Relaxed structures from a DFT study of these cases:
- an O vacancy with added H near the interface of amorphous Al2O3 on amorphous InGa3Zn2O8
- an O vacancy near the interface of amorphous Al2O3 on amorphous InGa3Zn2O8

They can include metastable forms and reference structures, such as a clean host or a free molecule. Learned potentials proposed many of the starting structures, and made any amorphous part.

A periodic cell (Al52Ga30HIn10O157Zn20, charge +2, net moment 1 μB), relaxed in r2SCAN:
270
Lattice="11 0 0 0 11 0 0 0 25.3497" pbc="T T T"
Ga 8.389 3.808 0.149
O 7.843 9.352 0.25
O 0.315 9.868 0.275
In 2.57 3.893 0.392
Zn 7.486 0.308 0.642
Zn 3.634 0.663 0.698
O 5.657 7.164 0.792
Ga 9.599 9.072 0.881
Ga 5.592 5.216 0.982
Ga 3.456 7.299 1.044
O 8.946 5.371 1.094
O 5.825 3.196 1.226
O 3.723 5.428 1.216
In 10.961 6.157 1.179
O 1.526 7.676 1.215
O 9.122 2.693 1.457
Zn 0.071 2.851 1.601
O 0.468 0.962 1.713
O 3.018 2.306 1.701
O 3.336 10.109 1.798
Zn 1.496 9.639 1.878
O 9.025 10.502 2.113
O 6.34 0.415 2.221
O 0.749 4.493 2.347
O 9.863 7.754 2.284
Zn 8.286 6.369 2.629
Ga 6.086 2.15 2.673
O 3.937 7.777 2.844
O 6.013 5.477 2.869
Ga 10.364 0.339 3.042
Zn 8.91 3.546 3.088
O 7.293 7.919 3.19
Ga 5.63 7.262 3.404
In 7.313 9.956 3.375
Ga 2.812 2.013 3.471
Ga 3.873 9.879 3.524
O 0.409 9.795 3.582
Zn 4.664 4.581 3.848
O 4.658 2.564 3.919
Ga 10.664 8.076 3.921
O 7.364 2.575 3.963
O 0.955 6.774 4.003
Ga 1.193 4.88 4.085
O 8.985 5.16 4.063
O 2.883 0.374 4.203
O 10.01 1.755 4.185
Zn 2.802 7.19 4.419
O 5.477 9.763 4.398
O 1.71 2.973 4.581
O 3.078 5.228 4.757
O 8.545 10.618 4.948
O 3.042 8.949 5.137
Zn 1.609 10.304 5.126
Ga 8.3 1.445 5.153
O 5.227 7.234 5.27
Ga 5.431 2.484 5.642
O 9.909 7.99 5.588
Zn 10.869 2.739 5.686
O 5.933 4.298 5.685
In 8 4.606 5.749
O 0.415 4.702 5.832
Ga 4.794 8.925 6.05
O 6.647 1.231 6.181
O 8.926 2.752 6.403
Zn 4.859 5.817 6.415
In 2.352 3.963 6.538
Zn 10.563 6.336 6.475
O 0.457 10.376 6.624
In 8.86 9.446 6.652
O 4.003 2.623 6.814
O 4.566 10.551 7.039
O 6.834 9.081 7.187
O 8.785 5.736 7.304
O 0.97 2.492 7.424
O 1.052 7.116 7.495
Ga 6.359 10.883 7.548
Zn 1.47 0.606 7.7
O 3.459 5.328 7.742
Ga 0.665 8.852 7.704
O 4.185 8.112 7.899
H 7.087 5.663 7.951
O 8.47 0.173 8.061
O 6.126 5.835 8.076
In 7.998 2.293 8.378
Ga 4.353 1.973 8.484
O 9.942 8.993 8.485
Zn 2.611 7.037 8.716
Ga 3.804 9.893 8.666
O 6.047 1.34 8.78
O 1.948 9.553 8.802
O 3.059 0.785 8.897
Zn 9.239 5.194 9.045
In 6.033 7.926 9.021
Ga 4.721 5.031 9.085
Ga 0.347 2.743 9.185
O 9.617 3.328 9.454
O 0.122 0.875 9.585
O 5.479 9.886 9.632
O 4.401 3.36 9.744
Ga 9.463 10.924 9.707
O 1.573 3.966 9.838
O 7.748 7.319 9.969
Ga 9.443 7.998 9.984
O 4.654 6.499 10.136
Zn 1.769 0.032 10.323
O 10.149 6.338 10.251
O 8.201 1.104 10.522
Zn 6.286 0.404 10.62
O 1.968 7.021 10.628
Ga 2.947 3.321 10.947
O 9.746 9.546 11.01
In 0.724 5.441 11.246
O 2.937 9.823 11.231
O 2.332 1.691 11.488
In 9.148 2.611 11.714
Zn 7.783 6.325 11.751
Ga 2.13 8.353 11.921
Ga 4.369 6.412 11.95
O 5.238 1.103 12.079
O 10.945 3.607 12.059
O 8.14 4.476 12.092
O 3.453 4.693 12.09
O 6.048 6.958 12.437
Zn 3.648 0.131 12.49
O 10.255 1.047 12.815
Ga 1.037 1.458 12.847
O 8.476 7.879 12.928
Ga 9.822 9.16 12.882
O 3.414 7.555 13.039
O 0.579 8.365 13.009
O 0.659 5.682 13.325
Ga 6.149 1.893 13.438
O 1.965 10.982 13.495
O 8 2.127 13.601
O 5.964 3.712 13.65
Ga 6.74 8.282 13.582
Zn 4.084 4.117 13.807
Al 7.805 4.126 13.813
O 6.55 10.082 13.78
Al 0.153 4.085 13.87
O 1.374 2.781 14.005
Al 0.701 7.107 14.308
O 9.699 10.048 14.477
Ga 9.415 0.956 14.604
O 9.509 4.031 14.568
O 7.49 5.644 14.77
Al 3.735 7.55 14.898
O 4.194 5.738 14.995
O 5.503 1.391 15.138
O 5.769 7.644 15.109
O 3.42 9.348 15.128
Al 2.04 10.479 15.166
O 2.083 6.857 15.315
O 10.328 7.307 15.35
Al 6.466 10.871 15.333
O 3.297 3.453 15.524
Al 5.873 5.816 15.621
Al 8.767 6.518 15.737
Al 1.497 2.528 15.805
O 0.829 4.315 15.802
O 8.057 0.406 15.919
O 10.554 1.93 15.853
Al 2.522 5.165 15.851
O 2.323 0.975 16.035
Al 9.969 9.017 15.993
O 0.712 9.662 16.042
O 8.273 8.246 16.08
Al 4.801 2.725 16.193
Al 9.827 3.58 16.37
O 5.84 4.153 16.471
O 5.775 9.825 16.544
Al 6.623 8.236 16.756
Al 4.113 9.39 16.782
O 9.031 5.198 16.919
O 8.137 2.891 16.95
O 4.082 7.663 17.004
O 6.736 6.39 17.175
Al 7.36 4.443 17.365
Al 8.03 1.236 17.491
O 2.639 5.313 17.594
O 4.372 1.971 17.681
O 2.946 10.227 17.666
O 1.617 2.597 17.754
Al 1.199 9.643 17.778
Al 2.749 1.053 17.923
O 10.255 9.141 18.088
O 10.396 3.489 18.179
Al 2.924 6.984 18.151
O 1.472 7.978 18.245
O 6.607 0.637 18.34
Al 1.291 4.349 18.367
O 9.441 0.842 18.484
Al 0 1.829 18.542
O 6.936 8.552 18.479
O 0.975 0.239 18.578
O 0.217 5.74 18.598
Al 9.555 5.068 18.948
Al 7.339 6.849 18.942
Al 10.838 7.447 18.965
O 7.596 4.794 19.085
O 9.086 6.877 19.078
Al 5.209 1.574 19.224
Al 9.544 10.272 19.345
Al 6.467 10.081 19.393
O 4.811 9.363 19.643
O 3.467 0.959 19.686
O 3.553 6.807 19.769
O 6.046 2.921 20.136
O 2.016 4.245 20.062
O 6.053 6.453 20.101
O 0.571 1.916 20.25
O 8.054 10.1 20.233
Al 1.091 0.165 20.476
Al 6.239 4.709 20.525
O 5.791 0.467 20.629
Al 5 7.845 20.636
O 2.203 9.749 20.596
O 9.883 4.698 20.668
O 0.271 7.503 20.686
Al 3.881 10.487 20.677
Al 3.048 5.507 20.827
O 10.543 10.333 20.767
Al 1.44 3.03 21.236
O 4.474 4.62 21.411
Al 6.663 1.816 21.474
Al 0.145 5.821 21.535
Al 1.828 8.15 21.527
O 6.339 8.597 21.622
O 8.346 2.328 21.939
O 1.899 6.259 21.925
O 3.689 8.183 21.894
Al 7.711 9.569 21.894
O 7.282 4.872 22.03
Al 8.961 4.189 22.115
O 1.11 0.407 22.282
O 2.8 2.436 22.258
O 0.558 4.002 22.369
O 4.026 10.917 22.493
Al 10.732 10.164 22.581
Al 4.237 3.385 22.657
O 9.202 9.043 22.716
O 5.72 2.441 22.847
O 9.883 6.003 22.781
O 7.215 0.089 22.866
Al 2.594 0.808 23.043
O 0.93 8.824 23.04
Al 8.563 1.364 23.44
Al 6.665 5.752 23.447
O 5.098 6.391 23.503
Al 9.334 7.454 23.53
Al 4.293 7.905 23.496
Al 5.484 10.79 23.532
O 10.051 0.46 23.881
O 9.372 3.69 23.886
Al 0.132 3.946 24.032
O 7.672 7.095 24.05
O 5.457 9.133 24.172
O 4.138 3.475 24.425
O 2.217 0.507 24.705
O 2.983 7.994 24.679
O 7.597 1.932 24.838
Al 5.785 2.601 24.761
O 6.71 4.545 24.814
Al 1.16 8.369 24.775
O 5.234 0.847 24.938
O 0.655 2.572 25.024
O 0.998 5.139 24.993
O 10.355 7.686 24.976
Al 6.648 8.164 25.065
Al 0.496 0.719 25.191

A periodic cell (Al52Ga30HIn10O157Zn20, net moment 1 μB), relaxed in r2SCAN:
270
Lattice="11 0 0 0 11 0 0 0 25.3497" pbc="T T T"
Ga 8.36 3.888 0.218
O 7.87 9.375 0.216
O 0.291 9.902 0.279
In 2.512 3.898 0.434
Zn 7.576 0.331 0.703
Zn 3.609 0.657 0.676
O 5.6 7.194 0.726
Ga 9.591 9.085 0.913
Ga 5.539 5.228 0.953
Ga 3.449 7.343 1.006
O 8.959 5.447 1.129
O 5.793 3.179 1.205
O 3.684 5.465 1.162
In 10.985 6.184 1.222
O 1.521 7.722 1.191
O 8.976 2.793 1.594
O 2.998 2.275 1.664
Zn 10.921 2.866 1.679
O 3.312 10.081 1.729
O 0.374 0.987 1.759
Zn 1.456 9.696 1.897
O 8.998 10.546 2.126
O 6.276 0.331 2.161
O 0.805 4.458 2.293
O 9.868 7.785 2.305
Ga 6.027 2.07 2.612
Zn 8.306 6.372 2.739
O 6.009 5.488 2.79
O 3.94 7.802 2.801
Ga 10.302 0.371 3.148
O 7.267 7.974 3.078
Zn 8.7 3.604 3.279
Ga 5.636 7.261 3.337
Ga 2.812 1.98 3.441
In 7.299 9.991 3.446
Ga 3.872 9.841 3.457
O 0.394 9.826 3.598
O 4.636 2.511 3.86
Zn 4.759 4.544 3.873
O 0.957 6.718 3.866
Ga 10.712 8.071 3.932
O 7.256 2.409 3.961
Ga 1.274 4.81 4.046
O 2.872 0.319 4.132
O 9.986 1.85 4.262
O 8.737 5.199 4.266
Zn 2.792 7.136 4.341
O 5.442 9.769 4.405
O 1.749 2.938 4.554
O 3.115 5.209 4.683
O 8.647 10.654 4.932
O 2.998 8.893 5.076
Zn 1.623 10.304 5.138
Ga 8.302 1.486 5.23
O 5.249 7.211 5.187
Ga 5.491 2.418 5.555
O 5.889 4.242 5.589
O 10.041 7.999 5.615
Zn 10.707 2.905 5.818
O 0.517 4.703 5.785
Ga 4.69 8.841 5.991
O 6.662 1.147 6.189
In 7.829 4.913 6.151
Zn 4.845 5.834 6.39
O 8.767 2.862 6.486
In 2.429 3.856 6.502
Zn 10.754 6.339 6.514
O 4.051 2.445 6.747
In 9.101 9.529 6.685
O 0.582 10.314 6.714
O 4.603 10.404 7.054
O 7.093 9.061 7.237
O 0.924 2.505 7.429
O 9.177 5.747 7.415
O 1.29 7.079 7.469
Ga 6.4 10.761 7.459
Zn 1.517 0.662 7.695
O 3.591 5.133 7.737
O 6.337 5.789 7.744
O 4.29 7.972 7.798
Ga 0.844 8.783 7.8
O 8.712 0.244 8.048
Ga 4.433 1.826 8.427
In 7.986 2.237 8.47
O 10.109 8.968 8.543
Zn 2.828 6.804 8.672
Ga 3.914 9.704 8.711
O 6.086 1.086 8.773
H 6.881 3.666 8.756
In 6.249 7.703 8.825
O 3.103 0.68 8.861
Ga 5.167 4.811 8.867
O 2.09 9.376 8.976
Ga 0.327 2.769 9.205
Zn 9.201 5.305 9.231
O 9.594 3.349 9.505
O 0.203 0.895 9.668
O 4.5 3.234 9.651
O 5.541 9.595 9.69
Ga 9.553 10.928 9.736
O 1.627 3.933 9.822
O 7.957 7.088 9.923
O 4.974 6.235 10.001
Ga 9.586 7.959 10.011
Zn 1.868 0.001 10.313
O 10.451 6.385 10.285
O 8.217 1.069 10.529
Zn 6.298 0.196 10.607
O 2.407 6.917 10.731
Ga 3.073 3.277 10.831
O 9.734 9.528 11.045
In 0.946 5.394 11.269
O 3.014 9.843 11.326
O 2.42 1.696 11.501
In 9.164 2.611 11.687
Ga 4.27 6.438 11.711
Zn 7.692 6.304 11.756
O 5.305 1.059 12.049
O 3.453 4.656 12.028
Ga 2.211 8.371 11.968
O 10.987 3.581 12.055
O 8.159 4.472 12.104
O 5.966 6.997 12.358
Zn 3.666 0.201 12.53
O 10.269 1.069 12.828
Ga 1.054 1.504 12.794
Ga 9.809 9.111 12.887
O 8.443 7.847 12.956
O 0.605 8.332 12.988
O 3.447 7.51 13.07
O 0.738 5.649 13.345
Ga 6.171 1.888 13.404
O 1.956 0.026 13.508
Ga 6.677 8.275 13.52
O 8.016 2.138 13.618
O 5.97 3.702 13.659
Al 0.155 4.069 13.839
Al 7.818 4.108 13.812
Zn 4.097 4.172 13.756
O 6.551 10.072 13.772
O 1.36 2.775 14.029
Al 0.739 7.09 14.299
O 9.709 10.035 14.47
Ga 9.438 0.956 14.593
O 9.531 4.048 14.573
O 7.491 5.626 14.771
Al 3.75 7.533 14.883
O 4.197 5.724 15.027
O 5.511 1.385 15.116
O 5.775 7.633 15.1
O 3.41 9.341 15.13
Al 2.037 10.487 15.157
O 2.095 6.855 15.347
O 10.344 7.303 15.316
Al 6.474 10.869 15.315
O 3.301 3.451 15.509
Al 5.879 5.806 15.619
Al 8.783 6.511 15.703
Al 1.505 2.526 15.811
O 8.066 0.402 15.909
O 10.559 1.925 15.881
O 0.833 4.305 15.862
Al 2.537 5.152 15.862
O 2.329 0.971 16.05
Al 9.979 9.009 15.974
O 0.714 9.667 16.047
O 8.295 8.227 16.098
Al 4.808 2.723 16.164
Al 9.857 3.596 16.369
O 5.851 4.143 16.472
O 5.779 9.825 16.528
Al 6.628 8.231 16.739
Al 4.115 9.391 16.773
O 8.156 2.898 16.95
O 9.039 5.21 16.915
O 4.102 7.669 17.021
O 6.728 6.387 17.175
Al 7.372 4.446 17.356
Al 8.038 1.239 17.475
O 2.65 5.31 17.61
O 4.386 1.973 17.665
O 2.956 10.227 17.675
O 1.625 2.594 17.767
Al 1.209 9.647 17.779
Al 2.761 1.057 17.919
Al 2.929 6.987 18.146
O 10.263 9.142 18.098
O 10.403 3.5 18.19
O 1.478 7.982 18.244
O 6.615 0.641 18.332
Al 1.275 4.356 18.352
O 9.443 0.845 18.479
Al 0.004 1.832 18.529
O 6.929 8.557 18.468
O 0.975 0.241 18.579
O 0.209 5.756 18.587
Al 9.55 5.082 18.95
Al 7.333 6.853 18.931
Al 10.834 7.46 18.96
O 7.599 4.801 19.079
O 9.08 6.889 19.084
Al 5.219 1.583 19.213
Al 9.543 10.277 19.341
Al 6.464 10.084 19.385
O 4.805 9.374 19.64
O 3.475 0.971 19.676
O 3.543 6.814 19.773
O 6.054 2.93 20.13
O 1.972 4.262 20.071
O 6.044 6.457 20.089
O 0.556 1.925 20.244
O 8.05 10.106 20.224
Al 1.076 0.177 20.473
Al 6.232 4.717 20.526
O 5.793 0.48 20.622
Al 4.991 7.851 20.63
O 2.191 9.764 20.587
O 9.873 4.719 20.671
O 0.269 7.518 20.681
Al 3.87 10.498 20.672
Al 3.028 5.512 20.823
O 10.531 10.345 20.769
Al 1.397 3.046 21.248
O 4.455 4.615 21.389
Al 6.657 1.83 21.482
Al 0.128 5.844 21.538
Al 1.817 8.169 21.531
O 6.338 8.607 21.599
O 1.885 6.266 21.928
O 3.68 8.21 21.882
Al 7.701 9.585 21.888
O 8.339 2.355 21.961
O 7.273 4.891 22.029
Al 8.959 4.222 22.14
O 1.098 0.427 22.271
O 2.773 2.463 22.258
O 0.496 3.993 22.392
O 4.004 10.94 22.481
Al 10.717 10.192 22.589
Al 4.215 3.411 22.669
O 9.189 9.065 22.713
O 7.194 0.114 22.844
O 5.707 2.475 22.843
O 9.859 6.04 22.769
Al 2.573 0.835 23.046
O 0.913 8.85 23.035
Al 6.654 5.773 23.446
O 5.08 6.394 23.43
Al 8.536 1.377 23.456
Al 9.321 7.482 23.548
Al 4.291 7.915 23.483
Al 5.466 10.808 23.521
O 10.031 0.483 23.876
O 9.323 3.757 23.932
O 7.653 7.119 24.047
Al 0.089 3.97 24.069
O 5.461 9.149 24.143
O 4.105 3.501 24.43
O 2.966 8.023 24.639
O 2.162 0.554 24.7
Al 5.756 2.602 24.767
O 6.692 4.582 24.826
Al 1.142 8.399 24.779
O 5.172 0.871 24.893
O 7.583 1.925 24.859
O 0.978 5.173 24.982
O 10.351 7.711 24.979
O 0.562 2.599 25.081
Al 6.65 8.203 25.073
Al 0.455 0.755 25.233

A periodic cell (Al52Ga30HIn10O157Zn20, charge +2, net moment 1 μB), relaxed in r2SCAN:
270
Lattice="11 0 0 0 11 0 0 0 25.3497" pbc="T T T"
Ga 8.383 3.786 0.14
O 7.819 9.336 0.248
O 0.305 9.844 0.276
In 2.54 3.843 0.367
Zn 7.501 0.309 0.691
Zn 3.623 0.635 0.713
O 5.584 7.122 0.733
Ga 9.574 9.062 0.878
Ga 5.639 5.204 0.965
O 8.921 5.349 1.113
Ga 3.459 7.272 1.067
O 5.816 3.191 1.206
In 10.943 6.144 1.206
O 1.521 7.648 1.232
O 3.716 5.329 1.354
O 9.098 2.675 1.456
Zn 0.044 2.828 1.617
O 0.442 0.942 1.703
O 3.008 2.297 1.718
O 3.319 10.067 1.795
Zn 1.471 9.613 1.886
O 8.982 10.498 2.108
O 6.306 0.418 2.248
O 9.831 7.756 2.283
O 0.717 4.469 2.358
Zn 8.265 6.381 2.635
Ga 6.058 2.167 2.673
O 5.97 5.443 2.881
O 3.928 7.73 2.862
Ga 10.329 0.329 3.034
Zn 8.866 3.587 3.059
O 7.235 7.914 3.157
Zn 4.238 4.622 3.294
In 7.266 9.948 3.419
Ga 2.798 1.998 3.497
Ga 5.61 7.204 3.483
Ga 3.854 9.852 3.524
O 0.375 9.79 3.574
O 7.347 2.6 3.94
O 4.623 2.669 3.875
Ga 10.61 8.079 3.936
O 0.882 6.76 3.987
Ga 1.101 4.869 4.109
O 9.014 5.183 4.05
O 2.876 0.353 4.198
O 10.007 1.757 4.164
Zn 2.727 7.166 4.41
O 5.431 9.726 4.436
O 1.672 2.942 4.595
O 3.01 5.211 4.679
O 8.547 10.626 4.939
Ga 8.3 1.463 5.113
O 2.965 8.925 5.113
Zn 1.564 10.321 5.117
O 5.185 7.226 5.313
Ga 5.472 2.598 5.562
O 9.884 8 5.605
Zn 10.882 2.683 5.713
In 8.129 4.633 5.793
O 6.113 4.276 5.895
O 0.397 4.689 5.868
O 6.614 1.23 6.063
Ga 4.649 8.882 6.073
Zn 4.92 5.714 6.344
O 8.945 2.729 6.393
In 2.366 3.945 6.516
Zn 10.604 6.375 6.518
O 0.439 10.363 6.63
In 8.953 9.54 6.701
O 4.031 2.622 6.755
O 4.49 10.532 7.023
O 6.916 9.182 7.258
O 0.997 2.467 7.438
O 8.859 5.762 7.358
Ga 6.278 10.917 7.365
O 1.157 7.122 7.454
Zn 1.487 0.576 7.741
O 3.509 5.307 7.696
Ga 0.713 8.837 7.718
O 4.179 8.141 7.909
H 7.12 5.728 7.951
O 8.707 0.245 8.082
O 6.168 5.93 8.08
Ga 4.401 1.998 8.433
In 8.045 2.271 8.384
O 9.999 8.894 8.471
O 6.081 1.28 8.694
Zn 2.676 6.995 8.72
Ga 3.812 9.921 8.722
O 1.944 9.655 8.783
O 3.11 0.838 8.926
Ga 4.787 5.055 9.044
In 6.064 7.981 9.014
Zn 9.255 5.194 9.1
Ga 0.386 2.761 9.197
O 9.65 3.329 9.469
O 0.172 0.924 9.677
O 4.474 3.378 9.707
O 5.416 9.857 9.73
O 1.619 3.986 9.835
Ga 9.512 10.987 9.777
O 7.757 7.359 9.993
Ga 9.461 8.005 9.991
O 4.629 6.514 10.106
O 10.132 6.336 10.331
Zn 1.813 0.091 10.363
O 8.191 1.124 10.544
Zn 6.288 0.393 10.586
O 1.952 7.05 10.607
Ga 3.016 3.334 10.914
O 9.774 9.562 11.011
O 2.939 9.835 11.239
In 0.758 5.444 11.254
O 2.389 1.732 11.518
In 9.16 2.631 11.72
Zn 7.813 6.34 11.75
Ga 4.388 6.423 11.929
Ga 2.134 8.362 11.917
O 5.26 1.113 12.063
O 10.968 3.612 12.064
O 8.149 4.485 12.099
O 3.483 4.705 12.075
O 6.062 6.959 12.428
Zn 3.672 0.143 12.495
O 10.271 1.065 12.816
Ga 1.053 1.491 12.84
O 8.487 7.891 12.935
Ga 9.835 9.169 12.883
O 3.422 7.553 13.026
O 0.592 8.374 13.018
O 0.68 5.689 13.335
Ga 6.162 1.898 13.428
O 1.975 0.007 13.49
O 8.011 2.138 13.611
Ga 6.745 8.289 13.573
O 5.971 3.717 13.653
Zn 4.088 4.125 13.801
Al 7.81 4.132 13.816
O 6.551 10.087 13.777
Al 0.16 4.096 13.873
O 1.375 2.795 14.022
Al 0.709 7.116 14.315
O 9.706 10.059 14.476
Ga 9.422 0.967 14.603
O 9.518 4.042 14.572
O 7.495 5.648 14.774
Al 3.74 7.552 14.884
O 4.198 5.742 14.994
O 5.508 1.396 15.13
O 5.771 7.649 15.102
O 3.416 9.35 15.12
Al 2.038 10.487 15.156
O 2.092 6.864 15.32
Al 6.471 10.877 15.329
O 10.333 7.313 15.353
O 3.302 3.459 15.525
Al 5.877 5.82 15.618
Al 8.772 6.523 15.738
Al 1.501 2.532 15.814
O 0.833 4.321 15.826
O 8.062 0.408 15.919
O 10.558 1.934 15.862
Al 2.53 5.169 15.856
O 2.325 0.976 16.039
Al 9.969 9.025 15.991
O 0.714 9.668 16.041
O 8.275 8.251 16.08
Al 4.807 2.728 16.187
Al 9.835 3.587 16.373
O 5.843 4.157 16.47
O 5.774 9.832 16.539
Al 6.621 8.241 16.75
Al 4.112 9.395 16.77
O 9.036 5.204 16.923
O 8.143 2.895 16.952
O 4.092 7.67 17.008
O 6.738 6.396 17.173
Al 7.364 4.446 17.36
Al 8.035 1.238 17.49
O 2.645 5.319 17.6
O 4.378 1.971 17.676
O 2.952 10.227 17.67
O 1.62 2.595 17.761
Al 1.203 9.645 17.776
Al 2.754 1.053 17.922
O 10.256 9.142 18.09
O 10.4 3.49 18.184
Al 2.93 6.991 18.151
O 1.475 7.981 18.247
O 6.612 0.638 18.34
Al 1.288 4.353 18.359
O 9.44 0.841 18.492
Al 0.002 1.828 18.545
O 6.936 8.559 18.474
O 0.976 0.237 18.583
O 0.216 5.744 18.6
Al 9.554 5.071 18.948
Al 7.338 6.855 18.936
Al 10.838 7.45 18.964
O 7.595 4.795 19.081
O 9.085 6.88 19.083
Al 5.213 1.574 19.218
Al 9.539 10.267 19.348
Al 6.468 10.085 19.387
O 3.474 0.96 19.684
O 4.82 9.362 19.661
O 3.55 6.812 19.773
O 6.049 2.922 20.129
O 2.006 4.242 20.06
O 6.053 6.454 20.096
O 8.049 10.088 20.24
O 0.567 1.91 20.258
Al 1.083 0.159 20.481
Al 6.24 4.71 20.51
O 5.796 0.471 20.631
Al 4.998 7.84 20.648
O 2.202 9.749 20.6
O 9.881 4.691 20.668
O 0.27 7.503 20.688
Al 3.878 10.489 20.677
Al 3.043 5.503 20.818
O 10.537 10.324 20.773
Al 1.434 3.029 21.236
O 4.468 4.61 21.393
Al 6.654 1.824 21.469
Al 0.14 5.819 21.532
Al 1.827 8.144 21.527
O 6.336 8.573 21.65
O 1.896 6.25 21.923
O 3.681 8.179 21.903
Al 7.705 9.552 21.899
O 8.339 2.31 21.951
O 7.284 4.86 22.018
Al 8.961 4.173 22.113
O 1.104 0.395 22.291
O 2.792 2.433 22.266
O 0.552 3.997 22.373
O 4.022 10.915 22.492
Al 10.731 10.147 22.586
Al 4.23 3.39 22.651
O 9.2 9.03 22.723
O 5.711 2.443 22.847
O 9.881 5.998 22.781
O 7.204 0.061 22.883
Al 2.59 0.801 23.047
O 0.93 8.808 23.05
Al 8.54 1.324 23.443
Al 6.664 5.743 23.427
O 5.088 6.358 23.467
Al 9.325 7.441 23.536
Al 4.277 7.869 23.5
Al 5.471 10.768 23.538
O 10.042 0.444 23.889
O 9.368 3.694 23.888
Al 0.123 3.95 24.034
O 7.658 7.083 24.056
O 5.422 9.114 24.183
O 4.132 3.493 24.423
O 2.209 0.506 24.713
O 2.968 7.917 24.689
O 7.583 1.911 24.839
Al 5.773 2.582 24.752
O 6.716 4.538 24.798
Al 1.148 8.333 24.782
O 5.205 0.84 24.933
O 0.65 2.57 25.028
O 0.995 5.135 25.007
O 10.343 7.661 24.985
Al 6.624 8.152 25.062
Al 0.484 0.703 25.19
